Relaxed crystal structures

HfMn6GaGe5 (P-6m2), relaxed in r2SCAN:
{"group": "P-6m2", "cell": {"a": 5.102, "c": 8.135}, "sites": [["Hf", "1a", 0, 0, 0], ["Mn", "6n", 0.5002, 0.4998, 0.2509], ["Ga", "1c", "1/3", "2/3", 0], ["Ge", "1e", "2/3", "1/3", 0], ["Ge", "1d", "1/3", "2/3", 0.5], ["Ge", "1f", "2/3", "1/3", 0.5], ["Ge", "2g", 0, 0, 0.3378]]}

LaMn6Sn2Ge4 (P6/mmm), relaxed in r2SCAN:
{"group": "P6/mmm", "cell": {"a": 5.651, "c": 8.518}, "sites": [["La", "1a", 0, 0, 0], ["Mn", "6i", 0.5, 0, 0.2333], ["Ge", "2c", "1/3", "2/3", 0], ["Sn", "2d", "1/3", "2/3", 0.5], ["Ge", "2e", 0, 0, 0.3477]]}
